Relaxed structures from a DFT study of an ordered monolayer of the silanetriol C12H12O3Si (O-H* + R-Si(OH)3 → O-Si(OH)2R* + H2O, R = biphenyl-4-yl) on α-quartz SiO2(0001) with 9.7 geminal silanols per nm²

They can include metastable forms, forms that only their symmetry keeps from distorting, and reference structures, such as a clean host or a free molecule. Many lattices were held, and may come from another functional. Learned potentials proposed many of the starting structures, and made any amorphous part.

A slab (24 C, 28 H, 28 O and 12 Si atoms), relaxed in rev-vdW-DF2 with the first 16 atoms held:
92
Lattice="-8.2789 -1.5933 0 0.9199 -4.7798 0 0 0 42" pbc="T T F"
H -7.355 -5.67 1.009
O -7.06 -4.745 1
H -3.676 -2.483 1.009
O -3.381 -1.558 1
H -5.324 -4.774 1.192
H -1.645 -1.588 1.192
O -4.417 -4.506 1.441
O -0.738 -1.32 1.441
Si -3.253 -5.405 2.098
Si 0.427 -2.218 2.098
O -2.282 -4.266 2.697
O -6.881 -2.673 2.697
O 0.051 -3.242 3.291
O -4.549 -1.649 3.291
Si -1.215 -4.04 3.89
Si -5.814 -2.447 3.89
O -5.291 -3.863 4.496
O -1.629 -0.679 4.501
O -1.931 -3.213 5.102
O -6.526 -1.622 5.101
Si -5.642 -4.895 5.709
Si -1.972 -1.709 5.718
O -7.116 -4.592 6.31
O -3.432 -1.411 6.357
O -4.574 -4.723 6.921
O -0.892 -1.527 6.916
Si 0.414 -2.246 7.547
Si -3.278 -5.436 7.584
O -6.948 -2.685 8.24
O -2.384 -4.269 8.295
O 0.076 -3.372 8.677
O -4.538 -1.772 8.73
Si -1.132 -4.213 9.344
Si -5.743 -2.66 9.343
O -5.229 -4.203 9.645
O -1.523 -0.955 9.687
H -5.926 -4.672 10.18
H -2.214 -1.449 10.218
O -1.512 -3.568 10.791
O -6.242 -2.045 10.783
H -4.291 -4.518 11.032
H -0.776 -0.705 11.191
O -3.178 -1.912 11.578
O -6.945 -4.325 11.713
O -3.765 -4.566 11.879
H -3.916 -1.313 11.869
H -7.496 -5.077 12.037
Si -2.613 -3.387 12
Si -7.05 -2.723 12.069
O -0.312 -0.545 12.062
C -1.941 -3.615 13.719
H -4.823 -3.765 13.817
C -6.424 -2.308 13.769
H -0.88 -1.741 13.942
H -3.866 -0.755 13.953
H -7.047 -5.604 14.147
C -2.289 -4.791 14.408
C -5.361 -2.998 14.377
C -1.136 -2.692 14.411
C -7.115 -1.371 14.557
C -1.826 -5.044 15.693
C -0.681 -2.943 15.707
C -5.008 -2.762 15.707
C -5.84 -5.913 15.883
H -4.167 -3.317 16.127
H -0.065 -2.173 16.182
H -3.043 -1.2 16.16
C -1.001 -4.139 16.381
H -6.398 -5.182 16.469
C -5.706 -1.83 16.49
H -3.665 -4.375 17.612
C -0.536 -4.449 17.757
H -2.317 -1.666 17.864
C -5.385 -1.575 17.926
H 0.439 -2.545 18.059
C -3.917 -5.136 18.349
C -1.765 -0.888 18.392
C 0.203 -3.513 18.5
H -6.053 -3.509 18.594
C -5.659 -2.542 18.902
C -3.646 -4.895 19.695
C -1.4 -1.129 19.715
C 0.598 -3.765 19.811
H -3.187 -3.948 19.987
H -1.679 -2.075 20.182
C -5.423 -2.29 20.253
H -7.112 -4.604 20.358
C -0.674 -0.182 20.434
C -4.873 -1.074 20.658
H -5.65 -3.06 20.995
H -0.377 -0.376 21.468
H -3.748 -5.662 21.714

A slab (24 C, 28 H, 28 O and 12 Si atoms), relaxed in rev-vdW-DF2 with the first 16 atoms held:
92
Lattice="-8.2789 -1.5933 0 0.9199 -4.7798 0 0 0 42" pbc="T T F"
H -7.355 -5.67 1.009
O -7.06 -4.745 1
H -3.676 -2.483 1.009
O -3.381 -1.558 1
H -5.324 -4.774 1.192
H -1.645 -1.588 1.192
O -4.417 -4.506 1.441
O -0.738 -1.32 1.441
Si -3.253 -5.405 2.098
Si 0.427 -2.218 2.098
O -2.282 -4.266 2.697
O -6.881 -2.673 2.697
O 0.051 -3.242 3.291
O -4.549 -1.649 3.291
Si -1.215 -4.04 3.89
Si -5.814 -2.447 3.89
O -5.283 -3.853 4.512
O -1.604 -0.671 4.502
O -1.934 -3.21 5.096
O -6.552 -1.615 5.085
Si -5.654 -4.895 5.711
Si -1.97 -1.705 5.709
O -7.108 -4.539 6.325
O -3.429 -1.365 6.315
O -4.602 -4.786 6.938
O -0.921 -1.563 6.939
Si -3.341 -5.566 7.59
Si 0.341 -2.342 7.59
O -2.55 -4.45 8.487
O -0.039 -3.614 8.533
O -7.138 -2.834 8.499
O -4.614 -2.082 8.514
Si -5.745 -2.888 9.348
Si -1.177 -4.404 9.363
O -5.361 -4.48 9.595
O -1.662 -1.194 9.661
H -6.025 -4.915 10.208
H -2.34 -1.58 10.286
O -1.368 -3.727 10.844
O -5.829 -2.245 10.862
H -0.613 -1.337 10.922
H -4.375 -4.375 11.04
O -7.038 -5.359 11.611
O -0.194 -1.583 11.8
H -7.776 -1.537 11.791
O -3.436 -1.434 11.782
H -2.715 -5.254 11.916
O -4.099 -3.987 11.914
Si -0.275 -3.213 11.99
Si -4.706 -2.459 12.074
C -0.757 -3.624 13.735
H -6.285 -4.215 13.813
C -5.35 -2.26 13.799
H -2.354 -2.161 13.772
H -0.145 -0.348 14.093
H -3.566 -5.08 14.177
C -6.034 -3.33 14.403
C -1.79 -2.894 14.351
C -0.036 -4.535 14.527
C -5.017 -1.155 14.603
C -2.07 -3.044 15.709
C -6.341 -3.315 15.763
C -0.321 -4.688 15.885
C -5.334 -1.136 15.961
H -6.854 -4.173 16.206
H -2.869 -2.448 16.16
C -1.322 -3.925 16.503
H -0.654 -0.615 16.477
H -4.135 -5.048 16.562
C -5.971 -2.228 16.568
C -1.55 -3.982 17.975
C -6.195 -2.269 18.041
H -3.404 -1.155 17.987
H -6.879 -5.596 18.058
H -0.641 -2.047 18.323
H -4.619 -3.715 18.382
C -2.173 -5.078 18.589
C -7.183 -1.488 18.659
C -5.405 -3.109 18.841
C -1.141 -2.906 18.778
C -2.409 -5.085 19.965
C -7.392 -1.564 20.037
C -5.6 -3.17 20.221
C -1.355 -2.922 20.156
H -3.835 -1.162 20.414
H -7.26 -5.737 20.49
C -2 -4.008 20.752
H -4.971 -3.831 20.82
C -6.601 -2.404 20.822
H -1.026 -2.073 20.758
H -2.182 -4.015 21.831
H -6.763 -2.461 21.902

A slab (24 C, 28 H, 28 O and 12 Si atoms), relaxed in rev-vdW-DF2 with the first 16 atoms held:
92
Lattice="-8.2789 -1.5933 0 0.9199 -4.7798 0 0 0 42" pbc="T T F"
H -7.355 -5.67 1.009
O -7.06 -4.745 1
H -3.676 -2.483 1.009
O -3.381 -1.558 1
H -5.324 -4.774 1.192
H -1.645 -1.588 1.192
O -4.417 -4.506 1.441
O -0.738 -1.32 1.441
Si -3.253 -5.405 2.098
Si 0.427 -2.218 2.098
O -2.282 -4.266 2.697
O -6.881 -2.673 2.697
O 0.051 -3.242 3.291
O -4.549 -1.649 3.291
Si -1.215 -4.04 3.89
Si -5.814 -2.447 3.89
O -5.277 -3.856 4.507
O -1.654 -0.692 4.486
O -1.91 -3.219 5.119
O -6.535 -1.619 5.094
Si -5.639 -4.896 5.712
Si -1.979 -1.709 5.716
O -7.12 -4.578 6.292
O -3.442 -1.461 6.373
O -4.574 -4.755 6.934
O -0.893 -1.466 6.903
Si -7.846 -3.772 7.507
Si -3.282 -5.476 7.599
O -6.894 -2.636 8.17
O -2.359 -4.313 8.278
O 0.039 -3.243 8.668
O -4.524 -1.782 8.782
Si -1.158 -4.079 9.35
Si -5.764 -2.669 9.358
O -5.287 -4.222 9.652
O -1.413 -0.684 9.891
H -1.83 -1.57 10.049
H -5.926 -4.622 10.313
O -1.657 -3.164 10.637
H -4.055 -4.818 10.684
O -6.362 -2.07 10.76
H -0.72 -0.581 11.345
O -3.347 -4.994 11.367
O -6.934 -4.365 11.724
H -3.988 -1.594 11.703
Si -2.664 -3.592 11.911
O -3.876 -2.554 12.01
Si -7.001 -2.769 12.132
H -7.342 -5.148 12.173
O -0.252 -0.55 12.23
C -1.899 -3.922 13.571
H -0.849 -2.04 13.835
H -3.833 -1.062 13.772
H -4.823 -3.974 13.904
C -6.37 -2.457 13.856
H -6.955 -5.723 14.25
C -2.281 -5.092 14.252
C -1.118 -2.996 14.289
C -5.367 -3.222 14.476
C -7.057 -1.534 14.662
C -0.705 -3.246 15.598
C -2.791 -0.556 15.557
C -5.055 -3.058 15.824
H -3.117 -1.485 16.019
C -6.741 -1.363 16.007
H -0.095 -2.482 16.09
C -1.055 -4.438 16.266
H -4.257 -3.669 16.252
H -6.372 -5.415 16.602
C -5.736 -2.12 16.618
C -0.626 -4.751 17.653
H -2.386 -1.977 17.712
H -3.689 -4.706 17.787
H 0.331 -2.843 18.001
C -5.436 -1.903 18.062
C -1.86 -1.199 18.267
C 0.087 -3.817 18.426
C -3.964 -5.475 18.511
H -6.14 -3.839 18.686
C -5.739 -2.882 19.017
C -1.531 -1.452 19.596
C 0.447 -4.081 19.744
C -3.72 -5.254 19.865
H -1.818 -2.404 20.044
H -3.258 -4.317 20.182
H -7.288 -4.92 20.317
C -0.835 -0.507 20.346
C -5.527 -2.651 20.376
C -4.974 -1.445 20.807
H -5.774 -3.431 21.102
H -0.568 -0.708 21.386
H -4.789 -1.27 21.871

A slab (24 C, 32 H, 40 O and 17 Si atoms), relaxed in rev-vdW-DF2 with the first 24 atoms held:
113
Lattice="-8.2789 -1.5933 0 5.5193 -6.3731 0 0 0 42" pbc="T T F"
H -2.756 -7.263 1.009
O -2.461 -6.338 1
H 0.924 -4.077 1.009
O 1.218 -3.152 1
H -3.676 -2.483 1.009
O -3.381 -1.558 1
H -0.725 -6.367 1.192
H -5.324 -4.774 1.192
H -1.645 -1.588 1.192
O 0.182 -6.099 1.441
O -4.417 -4.506 1.441
O -0.738 -1.32 1.441
Si 1.347 -6.998 2.098
Si -3.253 -5.405 2.098
Si 0.427 -2.218 2.098
O 2.318 -5.86 2.697
O -2.282 -4.266 2.697
O -6.881 -2.673 2.697
O -3.629 -6.429 3.291
O 0.051 -3.242 3.291
O -4.549 -1.649 3.291
Si 3.385 -5.634 3.89
Si -1.215 -4.04 3.89
Si -5.814 -2.447 3.89
O -0.722 -5.47 4.485
O -5.307 -3.859 4.515
O -1.675 -0.705 4.475
O 2.728 -4.8 5.127
O -1.904 -3.243 5.123
O -6.53 -1.61 5.101
Si -1.019 -6.48 5.729
Si 2.686 -3.297 5.745
Si -1.978 -1.731 5.701
O -3.464 -1.576 6.338
O 1.2 -3.079 6.379
O -2.444 -6.187 6.452
O 0.127 -6.256 6.863
O -4.484 -4.651 6.923
O -0.861 -1.472 6.854
Si 1.396 -7.026 7.509
Si 0.474 -2.13 7.49
Si -3.174 -5.319 7.627
O 2.531 -5.968 7.984
O -6.769 -2.569 7.971
O -2.174 -4.212 8.291
O 0.083 -2.983 8.821
O -4.545 -1.505 8.829
O -3.623 -6.281 8.869
Si 3.347 -5.533 9.313
Si -5.805 -2.433 9.288
Si -1.055 -3.955 9.458
O -5.153 -3.831 9.801
O -0.205 -5.304 9.881
H 2.586 -3.082 9.895
H 1.364 -4.844 10.11
O 2.335 -4.604 10.229
O -1.703 -0.447 10.215
O -6.725 -1.775 10.453
H -0.345 -5.706 10.783
O -1.635 -3.318 10.828
H 4.427 -6.545 10.95
H -3.02 -1.258 11.053
H -4.354 -4.448 11.286
O -3.544 -1.777 11.728
H 0.788 -2.726 11.905
O -3.689 -4.538 12.018
Si -6.841 -1.388 12.04
Si -2.73 -3.191 12.057
H -3.112 -6.232 12.174
O -2.855 -7.194 12.25
H 0.69 -6.932 12.274
O -0.224 -6.533 12.32
C 1.368 -2.545 12.816
C -6.476 -2.838 13.125
H 1.289 -4.613 13.371
H -1.616 -0.943 13.576
C 1.65 -3.621 13.654
C -1.961 -3.085 13.731
C -1.5 -1.84 14.193
H -2.191 -5.177 14.276
C -5.716 -2.668 14.296
C -1.824 -4.193 14.586
H -5.333 -1.677 14.561
C 2.37 -3.442 14.85
H 0.912 -5.735 15.083
C -5.437 -3.741 15.137
C -0.893 -1.711 15.437
C 1.704 -5.66 15.831
C 2.569 -4.549 15.817
C -1.22 -4.062 15.835
H -0.569 -0.72 15.761
H -4.87 -3.56 16.052
C -0.722 -2.822 16.28
H -1.099 -4.951 16.46
C 1.808 -6.643 16.815
H -3.991 -5.258 16.803
C 3.572 -4.491 16.804
H -4.403 -1.118 16.808
H -7.181 -2.526 17.009
C -0.024 -2.694 17.58
C 2.786 -6.551 17.806
C 3.677 -5.475 17.787
C 0.895 -1.651 17.805
H 4.464 -5.406 18.541
H -0.964 -4.418 18.496
C -0.238 -3.612 18.624
H -2.645 -0.951 18.573
C -6.697 -3.135 19.012
H -5.979 -2.322 19.153
C 0.449 -3.505 19.832
C 1.368 -2.472 20.032
H 0.263 -4.232 20.625
H 1.91 -2.391 20.976

A slab (24 C, 32 H, 40 O and 17 Si atoms), relaxed in rev-vdW-DF2 with the first 24 atoms held:
113
Lattice="-12.8783 0 0 0.9199 -4.7798 0 0 0 42" pbc="T T F"
O -7.061 -4.745 1
H -11.955 -4.077 1.009
O -11.66 -3.152 1
H -3.676 -2.483 1.009
O -3.381 -1.558 1
H -8.275 -0.89 1.009
H -5.324 -4.774 1.192
H -9.924 -3.181 1.192
H -1.645 -1.588 1.192
O -4.417 -4.506 1.441
O -9.017 -2.913 1.441
O -0.738 -1.32 1.441
Si -7.852 -3.812 2.098
Si 0.427 -2.218 2.098
Si -4.173 -0.625 2.098
O -2.282 -4.266 2.697
O -6.881 -2.673 2.697
O -11.481 -1.08 2.697
O 0.051 -3.242 3.291
O -4.549 -1.649 3.291
O -9.148 -0.056 3.291
Si -1.215 -4.04 3.89
Si -5.814 -2.447 3.89
Si -10.414 -0.854 3.89
O -5.355 -3.864 4.525
O -9.918 -2.278 4.492
O -1.589 -0.688 4.467
O -1.862 -3.233 5.133
O -6.561 -1.612 5.086
O -11.116 -0.023 5.112
Si -10.234 -3.295 5.725
Si -1.897 -1.711 5.694
Si -6.593 -0.123 5.742
O -3.406 -1.502 6.24
O -11.693 -3.006 6.386
O -7.09 -4.63 6.492
O -4.501 -4.732 6.851
O -9.147 -3.077 6.905
O -0.855 -1.482 6.929
Si -4.111 -0.681 7.439
Si -7.854 -3.737 7.633
Si -12.422 -2.194 7.595
O -2.192 -4.357 8.05
O -6.938 -2.524 8.18
O -11.478 -1.071 8.296
O -4.498 -1.758 8.629
O 0.02 -3.216 8.786
O -8.349 -4.607 8.914
Si -1.399 -3.778 9.345
Si -6.013 -1.798 9.292
H -3.216 -2.45 9.523
Si -10.46 -0.741 9.531
O -6.4 -0.221 9.464
O -2.333 -2.573 9.97
H -6.045 -4.768 10.232
O -9.655 -2.031 10.158
H -2.074 -1.09 10.326
H -10.105 -2.865 10.447
O -2.08 -0.094 10.517
O -5.967 -2.57 10.727
O -10.282 -4.69 10.755
H -8.49 -1.333 11.31
O -12.295 -2.064 11.592
H -0.25 -4.653 11.82
O -7.726 -0.925 11.806
H -3.931 -4.344 11.859
H -12.312 -2.909 12.13
Si -11.939 -0.573 12.137
Si -6.552 -2.053 12.203
O 0.494 -4.488 12.477
H -7.133 -4.225 12.644
C -4.626 -0.022 12.828
O -7.225 -3.3 12.991
C -5.276 -1.204 13.229
H -2.31 -3.257 13.295
H -9.501 -2.019 13.285
C -2.772 -4.18 13.652
C -10.919 -0.416 13.67
C -9.777 -1.187 13.937
H -11.275 -3.643 14.498
H -1.075 -2.335 14.499
C -4.928 -1.748 14.478
C -10.359 -4.225 14.625
H -5.404 -2.671 14.821
C -2.44 -4.705 14.919
C -8.964 -0.923 15.036
H -8.078 -1.543 15.197
C -3.993 -1.125 15.299
C -0.862 -2.804 15.463
C -9.558 -3.971 15.732
C -1.484 -4.016 15.824
C -8.348 -4.658 15.928
H -12.386 -1.223 16.011
H -6.573 -0.23 15.956
C 0.029 -2.161 16.321
H -3.771 -1.595 16.259
H -9.853 -3.17 16.412
C -6.02 -4.474 16.833
C -7.399 -4.235 16.983
C -1.171 -4.544 17.093
H -2.53 -0.707 17.422
H -4.035 -4.197 17.625
C 0.326 -2.705 17.572
C -5.102 -4.005 17.772
C -0.283 -3.902 17.953
C -7.824 -3.514 18.115
H -11.856 -2.194 18.243
H -8.888 -3.323 18.271
H -0.059 -4.351 18.925
C -5.54 -3.279 18.883
C -6.906 -3.038 19.05
H -4.82 -2.898 19.611
H -7.259 -2.468 19.912

A slab (24 C, 32 H, 40 O and 17 Si atoms), relaxed in rev-vdW-DF2 with the first 24 atoms held:
113
Lattice="-8.2789 -1.5933 0 5.5193 -6.3731 0 0 0 42" pbc="T T F"
H -2.756 -7.263 1.009
O -2.461 -6.338 1
H 0.924 -4.077 1.009
O 1.218 -3.152 1
H -3.676 -2.483 1.009
O -3.381 -1.558 1
H -0.725 -6.367 1.192
H -5.324 -4.774 1.192
H -1.645 -1.588 1.192
O 0.182 -6.099 1.441
O -4.417 -4.506 1.441
O -0.738 -1.32 1.441
Si 1.347 -6.998 2.098
Si -3.253 -5.405 2.098
Si 0.427 -2.218 2.098
O 2.318 -5.86 2.697
O -2.282 -4.266 2.697
O -6.881 -2.673 2.697
O -3.629 -6.429 3.291
O 0.051 -3.242 3.291
O -4.549 -1.649 3.291
Si 3.385 -5.634 3.89
Si -1.215 -4.04 3.89
Si -5.814 -2.447 3.89
O -0.742 -5.478 4.484
O -5.273 -3.849 4.509
O -1.651 -0.688 4.494
O 2.706 -4.779 5.109
O -1.894 -3.232 5.123
O -6.561 -1.633 5.092
Si -1.081 -6.503 5.705
Si 2.68 -3.278 5.738
Si -1.977 -1.723 5.71
O -3.483 -1.541 6.29
O -2.531 -6.227 6.386
O 1.208 -2.965 6.354
O 0.024 -6.316 6.877
O -4.518 -4.658 6.948
O -0.895 -1.487 6.904
Si 1.343 -7.036 7.476
Si 0.45 -2.136 7.536
Si -3.215 -5.383 7.606
O 2.381 -5.873 7.924
O -6.897 -2.558 8.18
O -2.181 -4.316 8.269
O -4.533 -1.618 8.749
O -3.664 -6.361 8.837
O 0.121 -3.141 8.766
Si 3.3 -5.635 9.243
Si -1.013 -4.111 9.397
Si -5.794 -2.429 9.385
O -0.158 -5.457 9.785
O -1.82 -0.718 9.833
O -5.294 -3.853 9.984
H 2.498 -3.133 9.955
H -0.56 -6.26 10.21
H 1.432 -5.03 10.287
O 2.396 -4.755 10.317
H -1.113 -0.831 10.542
O -6.421 -1.509 10.606
O -1.561 -3.469 10.77
H -3.143 -1.406 10.839
H -4.314 -4.56 11.388
O -3.554 -1.912 11.588
O -0.134 -1.057 11.759
Si -2.656 -3.23 11.964
O -3.58 -4.601 12.05
Si -7.096 -1.702 12.118
H -2.647 -5.98 12.336
H -0.541 -1.536 12.518
O -1.945 -6.6 12.682
H 1.581 -2.975 12.745
C -6.158 -2.584 13.444
C -6.157 -3.987 13.499
C -1.794 -2.94 13.59
H -0.871 -4.895 13.779
H -2.562 -0.92 13.758
C -1.018 -3.917 14.246
C -1.964 -1.7 14.242
H 0.027 -7.167 14.472
C -5.45 -4.67 14.486
H 2.829 -4.171 14.48
C -5.487 -1.888 14.467
H -3.33 -6.272 15.012
C -4.714 -3.976 15.459
C -0.478 -3.68 15.507
C -4.789 -2.57 15.457
C -1.413 -1.46 15.499
C -3.183 -5.877 16.022
H 0.069 -4.479 16.014
H -1.557 -0.485 15.972
C -0.683 -2.457 16.168
H -4.23 -2.002 16.204
C -3.828 -4.687 16.408
H -1.8 -7.442 16.556
C -2.295 -6.523 16.881
H 1.626 -3.402 17.272
C -0.178 -2.236 17.539
C -3.544 -4.163 17.682
H -4.041 -3.247 18.011
C 1.027 -2.816 17.973
C -2.02 -5.986 18.142
H -1.854 -1.005 18.142
C -2.646 -4.802 18.537
C -0.906 -1.452 18.452
H -1.321 -6.492 18.813
C 1.486 -2.621 19.275
H -2.43 -4.367 19.516
H 2.431 -3.073 19.585
C -0.448 -1.257 19.753
C 0.75 -1.842 20.171
H -1.031 -0.647 20.446
H 1.108 -1.691 21.192
